Relaxed structures from a DFT study of Ag on Si's site in Si3N4 (P63/m)

They can include metastable forms and reference structures, such as a clean host or a free molecule. Learned potentials proposed many of the starting structures, and made any amorphous part.

A periodic cell (AgN96Si71, charge +1, net moment 4 μB), relaxed in HSE06:
168
Lattice="0 -13.173 0 11.4082 -6.5865 0 -3.8027 6.5865 11.6245" pbc="T T T"
N 3.789 -2.203 0.645
N 8.627 -15.339 0.735
Si 5.397 -14.682 0.718
Si 10.031 -14.325 0.735
N 5.202 -12.961 0.721
N 1.385 -11.179 0.723
N 8.963 -11.209 0.737
Si -0.21 -10.503 0.709
Si 7.39 -10.484 0.744
N -0.009 -8.793 0.725
N 4.817 -8.753 0.736
N 7.607 -8.775 0.743
Si 1.583 -8.135 0.743
Si 9.196 -8.105 0.728
Si 6.224 -7.744 0.745
N 9.022 -6.383 0.72
N 1.009 -2.182 0.718
Si 2.398 -1.151 0.715
N 1.34 -6.42 0.768
N 5.196 -4.608 0.753
Si 3.602 -3.928 0.817
N 10.39 -17.59 2.148
Si 7.814 -15.846 2.18
N 6.221 -15.145 2.169
N 2.396 -13.383 2.164
N 10.001 -13.378 2.186
Si 5.185 -12.017 2.182
Si 2.222 -11.652 2.164
Si 9.815 -11.654 2.182
N 3.809 -10.978 2.173
N 6.582 -10.994 2.187
Si 4.015 -9.262 2.187
N 2.427 -8.563 2.192
N 10.032 -8.563 2.175
N 6.198 -6.79 2.194
Si 1.379 -5.433 2.205
Si 8.987 -5.434 2.17
Si 6.022 -5.068 2.211
N 0.001 -4.392 2.177
N 7.61 -4.389 2.191
Si 0.207 -2.678 2.18
N 2.793 -4.423 2.254
N 8.619 -15.344 3.632
Si 5.395 -14.693 3.629
Si 10.025 -14.329 3.635
N 5.211 -12.971 3.629
N 1.384 -11.201 3.608
N 8.98 -11.205 3.632
Si -0.201 -10.503 3.582
Si 7.395 -10.5 3.636
N 0 -8.785 3.645
N 4.817 -8.756 3.639
N 7.604 -8.785 3.64
Si 1.591 -8.107 3.643
Si 9.194 -8.11 3.626
Si 6.225 -7.742 3.643
N 9.012 -6.386 3.616
N 1.018 -2.175 3.626
N 3.804 -2.198 3.614
Si 2.421 -1.158 3.62
N 1.406 -6.385 3.653
N 5.188 -4.609 3.659
Si 3.6 -3.915 3.68
N -1.009 2.165 5.009
Si 5.185 -12.019 5.079
Si 2.22 -11.655 5.056
N 3.806 -10.976 5.073
N 6.587 -11.003 5.083
Si 4.011 -9.259 5.089
N 2.417 -8.56 5.102
N -1.409 -6.795 5.09
N 6.198 -6.79 5.093
Si 1.379 -5.431 5.097
Si 8.987 -5.434 5.063
Si -1.588 -5.064 5.079
Si 6.019 -5.067 5.104
N 0.002 -4.391 5.084
N 2.778 -4.408 5.114
N 7.611 -4.391 5.098
Si 0.212 -2.675 5.079
Si 7.813 -2.677 5.081
N -1.374 -1.977 5.077
N 6.23 -1.974 5.08
N 2.398 -0.206 5.068
Si -0.2 -10.514 6.447
N 8.613 -15.353 6.542
N 5.221 -12.968 6.53
N 1.392 -11.196 6.512
N 8.987 -11.179 6.524
Si 7.393 -10.503 6.529
N 4.824 -8.753 6.535
N 7.596 -8.793 6.543
Si 9.188 -8.136 6.525
Si -1.406 -7.735 6.541
Si 6.228 -7.739 6.539
N 8.947 -6.42 6.501
N 5.163 -4.619 6.547
Si 3.59 -3.898 6.55
N 1.016 -2.168 6.53
N 3.806 -2.188 6.523
Si 5.394 -1.517 6.53
Si 2.421 -1.158 6.52
N -0.015 -8.789 6.617
Si 1.593 -8.096 6.553
N 1.396 -6.375 6.556
N -1.134 2.017 7.708
N 3.848 -10.97 7.944
Si 2.277 1.505 7.937
Si 5.214 -12.024 7.98
N 6.609 -11.009 7.987
Si 4.035 -9.257 7.986
N 2.452 -8.531 7.995
N -1.459 -6.756 7.975
N 6.195 -6.791 7.997
Si 1.387 -5.393 7.988
Si 5.966 -5.071 8.005
Si -1.591 -5.023 7.977
N 0.002 -4.369 7.99
N 2.774 -4.371 7.995
N 7.549 -4.387 8.008
Si 0.213 -2.651 7.99
Si 7.791 -2.68 7.984
N -1.378 -1.957 7.989
N 6.221 -1.961 7.99
N 2.397 -0.212 7.97
Si -2.549 1.099 7.957
Si 7.402 -10.494 9.434
N 4.828 -8.765 9.447
N 7.604 -8.782 9.445
N 0.022 -8.546 9.44
Si 1.701 -8.01 9.447
Si 6.23 -7.741 9.449
Si -1.488 -7.643 9.44
N -2.414 -4.588 9.437
N 3.797 -2.179 9.446
N 1.014 -2.148 9.445
Si -2.216 -1.52 9.446
Si 5.385 -1.512 9.441
Si 2.421 -1.135 9.445
N -2.453 0.203 9.446
N 5.212 0.213 9.438
N 1.669 2.021 9.445
Ag -0.29 2.616 9.445
N -2.79 4.401 9.442
N 1.477 -6.313 9.45
N 5.13 -4.63 9.453
Si 3.569 -3.887 9.456
Si 5.214 -12.024 10.896
N 3.849 -10.97 10.944
N 6.609 -11.009 10.881
Si 4.035 -9.256 10.907
N 2.452 -8.531 10.9
N -1.458 -6.757 10.905
N 6.196 -6.791 10.903
Si 1.388 -5.393 10.914
Si 5.964 -5.071 10.901
Si -1.589 -5.024 10.896
N 0.003 -4.37 10.895
N 2.774 -4.371 10.918
N 7.548 -4.387 10.889
Si 0.213 -2.651 10.901
Si 7.79 -2.68 10.901
N -1.378 -1.956 10.903
N 6.221 -1.962 10.892
N 2.396 -0.211 10.919
Si -2.551 1.099 10.936
Si 2.277 1.506 10.953
N -1.135 2.016 11.181

A periodic cell (AgN96Si71, charge -3), relaxed in HSE06:
168
Lattice="0 -13.173 0 11.4082 -6.5865 0 -3.8027 6.5865 11.6245" pbc="T T T"
N 8.647 -15.418 0.732
Si 5.457 -14.677 0.709
Si 10.01 -14.353 0.719
N 5.25 -12.951 0.721
N 1.382 -11.214 0.729
N 8.945 -11.235 0.733
Si -0.208 -10.518 0.726
Si 7.392 -10.49 0.735
N -0.004 -8.8 0.732
N 4.779 -8.725 0.729
Si 1.588 -8.121 0.74
Si 9.146 -8.116 0.729
Si 6.197 -7.732 0.74
N 5.183 -4.6 0.729
Si 3.574 -3.877 0.721
N 3.902 -2.181 0.701
Si 2.506 -14.322 0.772
N 7.532 -8.782 0.825
N 1.485 -6.416 0.752
N 8.978 -6.369 0.757
N 1.327 -2.213 1.111
N 10.394 -17.596 2.187
Si 7.821 -15.864 2.173
N 6.259 -15.124 2.177
N 9.998 -13.389 2.165
N 2.519 -13.311 2.221
Si 5.184 -12.013 2.178
Si 2.238 -11.63 2.187
Si 9.829 -11.649 2.158
N 6.58 -10.996 2.194
N 3.823 -10.948 2.175
Si 4.011 -9.242 2.185
N 2.412 -8.588 2.201
N 10.022 -8.563 2.193
N 6.17 -6.778 2.194
Si 1.393 -5.432 2.171
Si 8.978 -5.433 2.192
Si 6 -5.055 2.182
N 2.827 -4.459 2.189
N 0.008 -4.401 2.229
N 7.596 -4.396 2.201
Si 0.235 -2.666 2.218
N 8.632 -15.354 3.605
Si 5.378 -14.695 3.613
Si 10.026 -14.324 3.623
N 5.224 -12.966 3.627
N 1.381 -11.19 3.636
N 8.981 -11.21 3.628
Si -0.209 -10.5 3.635
Si 7.402 -10.497 3.631
N -0.004 -8.784 3.638
N 4.819 -8.742 3.636
Si 1.585 -8.106 3.641
Si 9.206 -8.112 3.636
Si 6.231 -7.733 3.639
N 1.414 -6.385 3.64
N 9.01 -6.382 3.647
N 5.183 -4.6 3.645
Si 3.59 -3.912 3.628
N 3.789 -2.196 3.613
Si 2.398 -1.155 3.619
N 7.604 -8.778 3.663
N 0.985 -2.145 3.729
Si 7.805 -2.665 5.044
Si 5.188 -12.021 5.076
Si 2.219 -11.654 5.083
N 3.81 -10.974 5.068
N 6.59 -10.998 5.085
Si 4.013 -9.258 5.08
N 2.426 -8.558 5.091
N -1.4 -6.791 5.071
N 6.196 -6.784 5.093
Si 1.38 -5.429 5.085
Si 8.983 -5.431 5.096
Si -1.588 -5.07 5.079
Si 6.017 -5.055 5.094
N 0 -4.388 5.12
N 2.786 -4.413 5.085
N 7.607 -4.387 5.07
Si 0.197 -2.665 5.134
N -1.396 -1.981 5.109
N 6.211 -1.979 5.056
N 2.401 -0.199 5.091
N -1.012 2.165 5.086
N 8.595 -15.318 6.447
N 5.212 -12.969 6.522
N 1.388 -11.183 6.528
N 8.981 -11.198 6.532
Si -0.208 -10.501 6.542
Si 7.396 -10.499 6.538
N -0.004 -8.784 6.539
N 4.83 -8.767 6.524
N 7.594 -8.782 6.549
Si 1.585 -8.105 6.544
Si 9.183 -8.106 6.549
Si -1.399 -7.742 6.545
Si 6.224 -7.734 6.545
N 1.423 -6.38 6.535
N 9.013 -6.384 6.543
N 5.177 -4.619 6.545
Si 3.594 -3.909 6.537
N 3.799 -2.192 6.509
Si 5.4 -1.528 6.53
Si 2.422 -1.147 6.54
N 1.011 -2.155 6.574
N -1.28 -6.727 7.944
Si 5.178 -12.021 7.978
N 3.797 -10.982 7.953
N 6.59 -11.007 7.985
Si 4.022 -9.278 7.97
N 2.463 -8.535 7.978
N 6.189 -6.8 7.999
Si 1.38 -5.427 7.986
Si 6.025 -5.058 8.013
Si -1.566 -5.046 7.98
N 0.017 -4.363 8.006
N 2.777 -4.411 7.977
N 7.613 -4.399 7.952
Si 0.205 -2.657 8.012
Si 7.84 -2.663 7.957
N -1.396 -2.004 7.989
N 6.218 -1.976 7.975
N 2.369 -0.191 7.988
Si -2.411 1.157 8.008
Si 2.201 1.53 7.992
N -0.974 2.129 7.981
N -2.48 4.377 9.067
N 3.728 -2.195 9.348
Si 7.397 -10.518 9.446
N 4.844 -8.832 9.414
N 7.6 -8.799 9.447
Si 1.656 -8.09 9.449
Si 6.207 -7.766 9.446
Si -1.295 -7.735 9.394
N 1.448 -6.365 9.444
N -2.422 -4.63 9.44
N 5.142 -4.647 9.439
Si 3.588 -3.904 9.434
Si -2.216 -1.534 9.447
Si 5.341 -1.53 9.439
Si 2.393 -1.145 9.44
N -2.319 0.171 9.427
N 5.175 0.217 9.412
N 1.383 1.987 9.443
Si -0.227 2.709 9.449
N 0.102 -8.767 9.457
N 0.975 -2.138 9.465
N 3.804 -10.996 10.892
N 6.59 -11.031 10.898
Si 4.05 -9.293 10.887
N 2.516 -8.513 10.891
N 6.048 -6.876 10.894
N -1.34 -6.796 10.896
Si 1.391 -5.416 10.895
Si -1.581 -5.095 10.897
Si 6.014 -5.108 10.898
N 7.568 -4.667 10.904
N 0.003 -4.386 10.901
N 2.773 -4.376 10.897
Si 0.189 -2.67 10.908
N -1.404 -2.009 10.906
N 5.906 -1.961 10.896
N 2.381 -0.204 10.903
Si -2.426 1.131 10.902
Si 5.177 1.113 10.897
Si 2.202 1.525 10.899
N -0.985 2.142 10.897
Ag -3.476 4.118 10.902

A periodic cell (AgN96Si71, charge -2, net moment 1 μB), relaxed in HSE06:
168
Lattice="0 -13.173 0 11.4082 -6.5865 0 -3.8027 6.5865 11.6245" pbc="T T T"
N 8.644 -15.396 0.726
Si 5.448 -14.681 0.711
Si 10.021 -14.35 0.724
N 5.24 -12.956 0.722
N 1.38 -11.217 0.73
N 8.946 -11.228 0.732
Si -0.209 -10.52 0.727
Si 7.382 -10.491 0.736
N -0.002 -8.801 0.731
N 4.785 -8.735 0.729
Si 1.59 -8.128 0.74
Si 9.146 -8.117 0.736
Si 6.197 -7.733 0.739
N 1.465 -6.414 0.747
N 5.182 -4.607 0.727
Si 3.585 -3.885 0.726
N 3.888 -2.186 0.706
Si 2.501 -14.319 0.776
N 7.54 -8.783 0.807
N 8.983 -6.375 0.75
N 1.268 -2.181 1.062
N 10.392 -17.596 2.186
Si 7.822 -15.859 2.169
N 6.255 -15.128 2.176
N 10.004 -13.383 2.165
N 2.508 -13.321 2.223
Si 5.181 -12.016 2.18
Si 2.234 -11.634 2.189
Si 9.827 -11.646 2.166
N 3.819 -10.953 2.177
N 6.579 -10.998 2.192
Si 4.013 -9.247 2.186
N 2.416 -8.582 2.198
N 10.021 -8.566 2.193
N 6.174 -6.781 2.191
Si 1.389 -5.43 2.176
Si 8.979 -5.435 2.189
Si 6.004 -5.057 2.182
N 0.008 -4.394 2.213
N 2.817 -4.447 2.185
N 7.599 -4.393 2.192
Si 0.234 -2.658 2.23
N 8.632 -15.35 3.604
Si 5.382 -14.694 3.615
Si 10.028 -14.323 3.622
N 5.222 -12.967 3.629
N 1.38 -11.192 3.637
N 8.98 -11.207 3.627
Si -0.21 -10.5 3.635
Si 7.398 -10.497 3.633
N -0.003 -8.784 3.635
N 4.82 -8.745 3.636
Si 1.586 -8.107 3.641
Si 9.202 -8.111 3.638
Si 6.229 -7.733 3.639
N 1.412 -6.383 3.637
N 9.009 -6.383 3.644
N 5.182 -4.602 3.641
Si 3.59 -3.912 3.63
N 3.792 -2.196 3.617
Si 2.408 -1.15 3.632
N 7.602 -8.779 3.658
N 0.995 -2.146 3.724
Si 7.808 -2.665 5.043
Si 5.187 -12.021 5.079
Si 2.218 -11.651 5.087
N 3.81 -10.973 5.073
N 6.589 -10.998 5.086
Si 4.014 -9.258 5.082
N 2.427 -8.558 5.09
N -1.398 -6.787 5.067
N 6.196 -6.783 5.091
Si 1.38 -5.429 5.085
Si 8.983 -5.431 5.093
Si -1.588 -5.066 5.079
Si 6.016 -5.056 5.091
N 0 -4.386 5.112
N 2.786 -4.413 5.084
N 7.607 -4.386 5.072
Si 0.2 -2.665 5.133
N -1.393 -1.978 5.106
N 6.215 -1.978 5.06
N 2.403 -0.197 5.097
N -1.013 2.166 5.086
N 8.603 -15.319 6.45
N 5.211 -12.97 6.526
N 1.385 -11.186 6.533
N 8.98 -11.198 6.532
Si -0.208 -10.5 6.54
Si 7.395 -10.499 6.538
N -0.003 -8.784 6.538
N 4.829 -8.764 6.527
N 7.596 -8.782 6.549
Si 1.588 -8.105 6.542
Si 9.185 -8.107 6.548
Si -1.39 -7.738 6.533
Si 6.225 -7.734 6.542
N 1.42 -6.381 6.534
N 9.012 -6.383 6.543
N 5.177 -4.617 6.543
Si 3.591 -3.91 6.536
N 3.798 -2.193 6.516
Si 5.397 -1.527 6.529
Si 2.422 -1.147 6.544
N 1.013 -2.157 6.573
N -1.291 -6.736 7.943
Si 7.84 -2.655 7.944
Si 5.178 -12.022 7.981
N 3.799 -10.98 7.965
N 6.588 -11.007 7.987
Si 4.022 -9.273 7.974
N 2.457 -8.539 7.98
N 6.195 -6.795 7.997
Si 1.377 -5.43 7.986
Si 6.023 -5.057 8.004
Si -1.57 -5.049 7.98
N 0.014 -4.367 8.004
N 2.776 -4.414 7.978
N 7.613 -4.392 7.965
Si 0.206 -2.66 8.011
N -1.392 -1.997 7.991
N 6.217 -1.979 7.976
N 2.374 -0.193 7.993
Si -2.414 1.158 8.002
Si 2.204 1.528 7.993
N -0.985 2.14 7.985
N -2.538 4.409 9.113
Si 7.397 -10.52 9.445
N 4.841 -8.81 9.421
N 7.602 -8.8 9.447
Si 1.647 -8.094 9.447
Si 6.218 -7.763 9.439
Si -1.301 -7.732 9.391
N 1.437 -6.37 9.443
N -2.424 -4.633 9.44
N 5.144 -4.641 9.438
Si 3.578 -3.905 9.434
N 3.736 -2.197 9.366
Si -2.215 -1.541 9.446
Si 5.342 -1.531 9.432
Si 2.394 -1.146 9.443
N -2.339 0.173 9.431
N 5.18 0.211 9.419
N 1.381 1.981 9.446
Si -0.216 2.702 9.445
N 0.086 -8.773 9.454
N 0.981 -2.148 9.465
N 3.806 -10.992 10.893
N 6.59 -11.029 10.898
Si 4.045 -9.286 10.887
N 2.5 -8.522 10.891
N 6.108 -6.853 10.893
N -1.368 -6.809 10.896
Si 1.386 -5.423 10.896
Si -1.587 -5.099 10.897
Si 5.975 -5.11 10.897
N 7.568 -4.647 10.903
N -0.002 -4.394 10.901
N 2.772 -4.386 10.897
Si 0.192 -2.678 10.908
N -1.399 -2.003 10.905
N 5.953 -1.966 10.896
N 2.382 -0.204 10.903
Si -2.394 1.11 10.901
Si 5.178 1.12 10.897
Si 2.207 1.523 10.899
N -0.999 2.154 10.897
Ag -3.519 3.953 10.901

A periodic cell (AgN96Si71, charge -1, net moment 2 μB), relaxed in HSE06:
168
Lattice="0 -13.173 0 11.4082 -6.5865 0 -3.8027 6.5865 11.6245" pbc="T T T"
N 1.244 -11.1 0.391
Si 11.145 -17.043 0.664
N 8.609 -15.334 0.724
Si 5.396 -14.701 0.718
Si 10.003 -14.299 0.724
N 5.24 -12.978 0.719
N 9.005 -11.174 0.706
Si 7.416 -10.491 0.717
N 7.62 -8.774 0.729
N -0.035 -8.74 0.727
N 4.819 -8.691 0.714
Si 1.573 -8.118 0.722
Si 9.212 -8.094 0.724
Si 6.247 -7.726 0.729
N 1.405 -6.383 0.731
N 9.027 -6.369 0.719
N 5.171 -4.639 0.749
Si 3.593 -3.925 0.733
N 1.022 -2.182 0.706
N 3.818 -2.222 0.69
Si 2.438 -1.172 0.696
N 10.402 -17.561 2.177
Si 7.81 -15.845 2.176
N 6.219 -15.158 2.178
N 2.497 -13.532 2.178
N 9.963 -13.348 2.171
Si 5.24 -12.033 2.177
Si 9.824 -11.625 2.165
Ag 2.074 -11.542 2.179
N 6.663 -11.029 2.172
N 4.039 -10.87 2.183
Si 4.046 -9.193 2.183
N 2.419 -8.568 2.18
N 10.052 -8.539 2.179
N 6.232 -6.786 2.188
Si 1.38 -5.433 2.182
Si 9.008 -5.419 2.179
Si 6.025 -5.068 2.192
N 0.011 -4.38 2.173
N 2.783 -4.413 2.187
N 7.614 -4.387 2.183
Si 0.232 -2.661 2.178
N 8.609 -15.335 3.627
Si 5.395 -14.701 3.637
Si 10.004 -14.301 3.618
N 5.241 -12.978 3.634
N 9.005 -11.174 3.622
Si 7.415 -10.49 3.627
N 7.62 -8.773 3.634
N -0.035 -8.742 3.621
Si 1.574 -8.119 3.637
Si 9.212 -8.094 3.634
Si 6.246 -7.724 3.646
N 1.407 -6.383 3.631
N 9.025 -6.369 3.638
N 5.172 -4.638 3.637
Si 3.593 -3.925 3.641
Si -0.263 -10.457 3.689
N 4.819 -8.688 3.653
N 1.022 -2.183 3.65
N 3.817 -2.221 3.671
Si 2.438 -1.172 3.659
N 1.246 -11.098 3.967
Si 5.178 -12.012 5.073
N 3.803 -10.969 5.115
N 6.586 -10.989 5.065
Si 4.01 -9.252 5.085
N 2.433 -8.533 5.089
N -1.421 -6.783 5.075
N 6.222 -6.784 5.102
Si 1.381 -5.44 5.087
Si 8.957 -5.425 5.1
Si -1.583 -5.06 5.065
Si 6.002 -5.068 5.093
N 0.007 -4.393 5.087
N 2.785 -4.422 5.093
N 7.579 -4.387 5.083
Si 0.214 -2.676 5.095
Si 7.815 -2.676 5.083
N -1.368 -1.963 5.091
N 6.23 -1.977 5.09
N 2.417 -0.213 5.115
N -1.117 2.24 5.135
Si 2.202 -11.653 5.178
N 8.617 -15.339 6.532
N 5.214 -12.966 6.53
N 8.977 -11.198 6.498
Si 7.391 -10.498 6.52
N 0.003 -8.79 6.528
N 4.821 -8.755 6.543
N 7.608 -8.783 6.537
Si 1.591 -8.11 6.538
Si 9.198 -8.105 6.542
Si -1.376 -7.75 6.518
Si 6.228 -7.742 6.546
N 1.403 -6.384 6.542
N 9.004 -6.383 6.547
N 5.165 -4.625 6.543
Si 3.586 -3.914 6.545
N 1.023 -2.179 6.55
Si 5.393 -1.518 6.537
N 1.361 -11.227 6.639
Si -0.214 -10.508 6.555
N 3.805 -2.202 6.557
Si 2.427 -1.157 6.557
Si -1.593 -5.076 7.935
Si 5.18 -12.017 7.982
N 3.799 -10.979 8.017
N 6.575 -10.991 7.964
Si 4.012 -9.262 7.992
N 2.429 -8.555 7.991
N -1.394 -6.801 7.962
N 6.199 -6.791 7.996
Si 1.374 -5.435 7.993
Si 6.011 -5.068 7.989
N -0.003 -4.393 7.974
N 2.778 -4.414 7.996
N 7.599 -4.388 7.983
Si 0.211 -2.677 7.999
Si 7.816 -2.672 7.983
N -1.37 -1.964 7.993
N 6.23 -1.969 7.99
N 2.409 -0.215 8.016
Si -2.429 1.157 7.998
Si 2.21 1.509 8.049
N -1.034 2.179 8.012
N -2.442 -4.638 9.344
Si 7.39 -10.504 9.422
N 0.003 -8.79 9.429
N 4.814 -8.751 9.442
N 7.606 -8.783 9.439
Si 1.592 -8.107 9.443
Si -1.374 -7.744 9.421
Si 6.225 -7.744 9.446
N 1.411 -6.381 9.446
N 5.176 -4.612 9.437
Si 3.588 -3.914 9.446
Si -2.212 -1.52 9.445
Si 5.394 -1.52 9.442
N -2.405 0.205 9.446
N 5.207 0.202 9.435
N -2.782 4.411 9.431
N 1.02 -2.174 9.45
N 3.806 -2.203 9.454
Si 2.428 -1.162 9.458
N 1.361 1.958 9.485
Si -0.217 2.671 9.456
N 6.488 -10.93 10.841
Si -1.602 -5.067 10.805
Si 5.156 -12.011 10.881
N 3.778 -10.975 10.91
Si 4.013 -9.264 10.893
N 2.429 -8.563 10.89
N -1.386 -6.8 10.865
N 6.181 -6.78 10.889
Si 1.374 -5.427 10.903
Si 6.02 -5.057 10.883
N -0.001 -4.384 10.872
N 2.786 -4.407 10.901
N 7.611 -4.391 10.881
Si 0.206 -2.668 10.905
Si 7.82 -2.675 10.885
N 6.236 -1.965 10.891
N -1.371 -1.946 10.895
N 2.423 -0.201 10.901
Si -2.423 1.149 10.901
Si 2.201 1.516 10.922
N -1.022 2.166 10.908

A periodic cell (AgN96Si71, net moment 3 μB), relaxed in HSE06:
168
Lattice="0 -13.173 0 11.4082 -6.5865 0 -3.8027 6.5865 11.6245" pbc="T T T"
N 8.629 -15.347 0.734
Si 5.39 -14.69 0.725
Si 10.031 -14.327 0.732
N 5.206 -12.962 0.722
N 1.383 -11.179 0.725
N 8.966 -11.207 0.734
Si -0.213 -10.507 0.71
Si 7.393 -10.485 0.742
N -0.014 -8.8 0.72
N 4.82 -8.753 0.732
N 7.609 -8.775 0.74
Si 1.574 -8.128 0.742
Si 9.201 -8.107 0.725
Si 6.226 -7.739 0.739
N 9.022 -6.386 0.718
N 1.008 -2.172 0.726
N 3.796 -2.2 0.706
Si 2.411 -1.158 0.725
N 1.307 -6.428 0.775
N 5.204 -4.597 0.755
Si 3.597 -3.936 0.799
N 10.393 -17.598 2.151
Si 7.818 -15.847 2.181
N 6.23 -15.142 2.175
N 2.395 -13.379 2.172
N 9.99 -13.379 2.183
Si 5.185 -12.019 2.18
Si 2.22 -11.651 2.169
Si 9.817 -11.654 2.179
N 3.809 -10.977 2.171
N 6.583 -10.995 2.185
Si 4.014 -9.26 2.183
N 2.427 -8.563 2.188
N 10.032 -8.563 2.177
N 6.198 -6.789 2.191
Si 1.377 -5.44 2.199
Si 8.988 -5.438 2.171
Si 6.024 -5.062 2.204
N 0 -4.391 2.183
N 7.615 -4.39 2.192
Si 0.209 -2.677 2.181
N 2.791 -4.431 2.251
N 8.623 -15.347 3.633
Si 5.395 -14.697 3.631
Si 10.026 -14.329 3.632
N 5.211 -12.973 3.628
N 1.386 -11.197 3.612
N 8.981 -11.202 3.63
Si -0.204 -10.505 3.589
Si 7.395 -10.5 3.635
N -0.001 -8.786 3.625
N 4.819 -8.759 3.634
N 7.602 -8.785 3.639
Si 1.59 -8.108 3.64
Si 9.193 -8.111 3.626
Si 6.223 -7.74 3.64
N 9.007 -6.39 3.615
N 1.018 -2.171 3.63
N 3.803 -2.198 3.633
Si 2.424 -1.156 3.626
N 1.401 -6.387 3.655
N 5.188 -4.608 3.655
Si 3.598 -3.916 3.673
N -1.01 2.155 5.012
Si 5.185 -12.023 5.079
Si 2.221 -11.65 5.064
N 3.811 -10.977 5.069
N 6.589 -11.009 5.081
Si 4.014 -9.26 5.085
N 2.426 -8.556 5.094
N -1.412 -6.791 5.084
N 6.187 -6.792 5.09
Si 1.38 -5.432 5.097
Si 8.985 -5.441 5.069
Si -1.589 -5.063 5.078
Si 6.019 -5.067 5.101
N 0.002 -4.39 5.086
N 2.78 -4.409 5.113
N 7.61 -4.391 5.093
Si 0.211 -2.673 5.082
Si 7.817 -2.678 5.083
N -1.377 -1.979 5.077
N 6.232 -1.974 5.082
N 2.399 -0.203 5.074
N 8.614 -15.344 6.537
N 5.221 -12.971 6.531
N 1.401 -11.184 6.512
N 8.986 -11.18 6.524
Si -0.206 -10.521 6.465
Si 7.39 -10.507 6.531
N 4.827 -8.762 6.533
N 7.591 -8.8 6.541
Si 1.587 -8.102 6.544
Si 9.179 -8.129 6.524
Si -1.392 -7.743 6.533
Si 6.227 -7.741 6.538
N 8.915 -6.428 6.494
N 5.167 -4.619 6.546
Si 3.593 -3.898 6.549
N 1.017 -2.165 6.532
N 3.808 -2.188 6.532
Si 5.4 -1.52 6.535
Si 2.424 -1.153 6.527
N -0.007 -8.785 6.555
N 1.4 -6.375 6.555
N -1.125 2.051 7.716
Si -2.495 1.111 7.949
Si 5.201 -12.025 7.983
N 3.834 -10.975 7.956
N 6.603 -11.012 7.988
Si 4.03 -9.263 7.985
N 2.454 -8.529 7.989
N -1.46 -6.757 7.97
N 6.182 -6.796 7.996
Si 1.389 -5.396 7.987
Si 5.98 -5.072 8.003
Si -1.592 -5.027 7.976
N 0.002 -4.37 7.99
N 2.777 -4.373 7.995
N 7.562 -4.399 8.004
Si 0.209 -2.65 7.989
Si 7.809 -2.694 7.982
N -1.381 -1.959 7.986
N 6.233 -1.968 7.992
N 2.398 -0.206 7.976
Si 2.246 1.518 7.955
Si 7.399 -10.494 9.435
N 4.827 -8.772 9.446
N 7.603 -8.781 9.443
N 0.031 -8.509 9.439
Si 1.697 -8.02 9.447
Si 6.224 -7.743 9.447
Si -1.472 -7.642 9.441
N 1.481 -6.315 9.45
N -2.416 -4.591 9.438
N 3.8 -2.18 9.448
N 1.014 -2.15 9.445
Si -2.215 -1.511 9.445
Si 5.394 -1.518 9.442
Si 2.422 -1.133 9.445
N -2.429 0.208 9.446
N 5.213 0.206 9.438
N 1.582 2.013 9.445
Ag -0.342 2.73 9.445
N -2.776 4.398 9.444
N 5.14 -4.628 9.451
Si 3.577 -3.89 9.455
Si 5.201 -12.025 10.894
N 3.835 -10.975 10.931
N 6.603 -11.013 10.881
Si 4.03 -9.263 10.907
N 2.454 -8.529 10.904
N -1.459 -6.758 10.912
N 6.182 -6.796 10.9
Si 1.389 -5.397 10.913
Si 5.979 -5.072 10.899
Si -1.59 -5.028 10.899
N 0.003 -4.371 10.895
N 2.778 -4.373 10.916
N 7.561 -4.399 10.893
Si 0.21 -2.65 10.9
Si 7.808 -2.694 10.905
N -1.381 -1.958 10.904
N 6.232 -1.969 10.892
N 2.397 -0.206 10.914
Si -2.496 1.111 10.943
Si 2.247 1.518 10.936
N -1.125 2.048 11.173
